Relaxed crystal structures

MgZnO2 (Pbam), relaxed in r2SCAN:
{"group": "Pbam", "cell": {"a": 5.17, "b": 11.282, "c": 3.289}, "sites": [["Mg", "4g", 0.8096, 0.0893, 0], ["Zn", "4h", 0.3134, 0.1661, 0.5], ["O", "4g", 0.1992, 0.0859, 0], ["O", "4h", 0.6972, 0.1664, 0.5]]}

MgZnO2 (Cm), relaxed in r2SCAN:
{"group": "Cm", "cell": {"a": 11.769, "b": 3.264, "c": 5.615, "beta": 118.87}, "sites": [["Mg", "2a", 0, 0, 0.667], ["O", "2a", 0.1913, 0, 0.8532], ["Zn", "2a", 0.5006, 0, 0.159], ["O", "2a", 0.6941, 0, 0.3568], ["Mg", "2a", 0.2487, 0, 0.5774], ["O", "2a", 0.4401, 0, 0.7661], ["Zn", "2a", 0.7518, 0, 0.0798], ["O", "2a", 0.9451, 0, 0.2748]]}

MgZnO2 (Pmc21), relaxed in HSEsol:
{"group": "Pmc2_1", "cell": {"a": 3.245, "b": 5.586, "c": 5.111}, "sites": [["Mg", "2a", 0, 0.3294, 0], ["Zn", "2b", 0.5, 0.833, 0], ["O", "2a", 0, 0.3358, 0.385], ["O", "2b", 0.5, 0.8331, 0.3859]]}

MgCdS2 (P-4m2), relaxed in HSEsol:
{"group": "P-4m2", "cell": {"a": 4.054, "c": 5.699}, "sites": [["Mg", "1a", 0, 0, 0], ["Cd", "1c", 0.5, 0.5, 0.5], ["S", "2g", 0, 0.5, 0.2387]]}

MgHgO2 (R-3m), relaxed in HSEsol:
{"group": "R-3m", "cell": {"a": 3.177, "c": 17.87}, "sites": [["Hg", "3a", 0, 0, 0], ["Mg", "3b", 0, 0, 0.5], ["O", "6c", 0, 0, 0.1091]]}

MgHgO2 (P63/mmc), relaxed in r2SCAN:
{"group": "P6_3/mmc", "cell": {"a": 3.199, "c": 12.029}, "sites": [["Mg", "2a", 0, 0, 0], ["Hg", "2c", "1/3", "2/3", 0.25], ["O", "4f", "1/3", "2/3", 0.0857]]}
